Relaxed structures from a DFT study of CHCCC adsorbed on Mo(110)

They can include metastable forms and reference structures, such as a clean host or a free molecule. Learned potentials proposed many of the starting structures, and made any amorphous part.

A slab (C4HMo64), relaxed in rev-vdW-DF2 with the first 32 atoms held:
69
Lattice="10.9074 0 0 -3.6358 10.2836 0 0 0 22.5" pbc="T T F"
Mo 0 0 6
Mo 2.727 0 6
Mo 5.454 0 6
Mo 8.181 0 6
Mo -0.909 2.571 6
Mo 1.818 2.571 6
Mo 4.545 2.571 6
Mo 7.272 2.571 6
Mo -1.818 5.142 6
Mo 0.909 5.142 6
Mo 3.636 5.142 6
Mo 6.363 5.142 6
Mo -2.727 7.713 6
Mo 0 7.713 6
Mo 2.727 7.713 6
Mo 5.454 7.713 6
Mo 0.909 1.285 8.226
Mo 3.636 1.285 8.226
Mo 6.363 1.285 8.226
Mo 9.089 1.285 8.226
Mo 0 3.856 8.226
Mo 2.727 3.856 8.226
Mo 5.454 3.856 8.226
Mo 8.181 3.856 8.226
Mo -0.909 6.427 8.226
Mo 1.818 6.427 8.226
Mo 4.545 6.427 8.226
Mo 7.272 6.427 8.226
Mo -1.818 8.998 8.226
Mo 0.909 8.998 8.226
Mo 3.636 8.998 8.226
Mo 6.363 8.998 8.226
Mo -0.893 2.6 10.434
Mo 1.823 2.574 10.448
Mo -0.915 10.281 10.45
Mo 1.807 10.253 10.434
Mo 0.002 0.005 10.466
Mo 8.169 0.001 10.497
Mo 4.542 2.569 10.467
Mo 7.282 2.568 10.494
Mo 3.634 5.146 10.458
Mo 6.373 5.139 10.479
Mo -1.802 5.152 10.45
Mo 0.917 5.15 10.46
Mo -0.007 7.704 10.464
Mo 2.717 7.704 10.453
Mo 5.441 7.721 10.481
Mo 8.181 7.708 10.455
Mo 0.949 1.268 12.616
Mo 3.607 1.29 12.592
Mo 6.244 1.255 12.644
Mo 0.016 3.845 12.579
Mo 2.716 3.858 12.609
Mo -0.929 6.396 12.584
Mo 4.551 6.443 12.619
Mo 7.255 6.423 12.598
Mo 1.843 6.46 12.595
Mo -1.825 8.992 12.6
Mo 0.906 8.999 12.577
Mo 9.228 1.304 12.668
Mo 8.177 3.844 12.677
Mo 5.363 3.917 12.71
Mo 3.653 9.007 12.707
Mo 6.394 8.956 12.65
C 6.678 2.975 13.973
C 7.733 0.602 14.135
C 7.633 2.012 14.221
C 5.153 9.926 14.176
H 5.644 9.729 15.144

A slab (C4HMo64), relaxed in rev-vdW-DF2 with the first 32 atoms held:
69
Lattice="10.9074 0 0 -3.6358 10.2836 0 0 0 22.5" pbc="T T F"
Mo 0 0 6
Mo 2.727 0 6
Mo 5.454 0 6
Mo 8.181 0 6
Mo -0.909 2.571 6
Mo 1.818 2.571 6
Mo 4.545 2.571 6
Mo 7.272 2.571 6
Mo -1.818 5.142 6
Mo 0.909 5.142 6
Mo 3.636 5.142 6
Mo 6.363 5.142 6
Mo -2.727 7.713 6
Mo 0 7.713 6
Mo 2.727 7.713 6
Mo 5.454 7.713 6
Mo 0.909 1.285 8.226
Mo 3.636 1.285 8.226
Mo 6.363 1.285 8.226
Mo 9.089 1.285 8.226
Mo 0 3.856 8.226
Mo 2.727 3.856 8.226
Mo 5.454 3.856 8.226
Mo 8.181 3.856 8.226
Mo -0.909 6.427 8.226
Mo 1.818 6.427 8.226
Mo 4.545 6.427 8.226
Mo 7.272 6.427 8.226
Mo -1.818 8.998 8.226
Mo 0.909 8.998 8.226
Mo 3.636 8.998 8.226
Mo 6.363 8.998 8.226
Mo 2.696 0.012 10.428
Mo 0.914 5.129 10.442
Mo 4.572 10.266 10.435
Mo 7.269 10.281 10.444
Mo 5.449 0.002 10.466
Mo -0.906 2.573 10.456
Mo 1.811 2.579 10.457
Mo 4.551 2.571 10.506
Mo 7.281 2.586 10.451
Mo 3.625 5.147 10.496
Mo 6.351 5.144 10.463
Mo 9.086 5.142 10.469
Mo 0.001 7.682 10.452
Mo 2.719 7.714 10.501
Mo 5.46 7.702 10.458
Mo 8.176 7.708 10.454
Mo 6.507 1.224 12.613
Mo 0.915 1.304 12.616
Mo 9.129 1.274 12.595
Mo 8.179 3.842 12.573
Mo 0.026 3.908 12.607
Mo 2.652 3.961 12.635
Mo 4.62 6.341 12.623
Mo -0.9 6.447 12.57
Mo 7.244 6.385 12.612
Mo -1.841 9.026 12.589
Mo 6.374 8.993 12.606
Mo 0.769 9.143 12.593
Mo 3.487 1.403 12.704
Mo 5.407 3.734 12.708
Mo 3.765 8.94 12.675
Mo 1.859 6.562 12.773
C 2.147 8.206 14.016
C 5.053 0.457 14.084
C 5.102 1.89 14.183
C 2.173 9.556 14.255
H 5.221 2.361 15.169
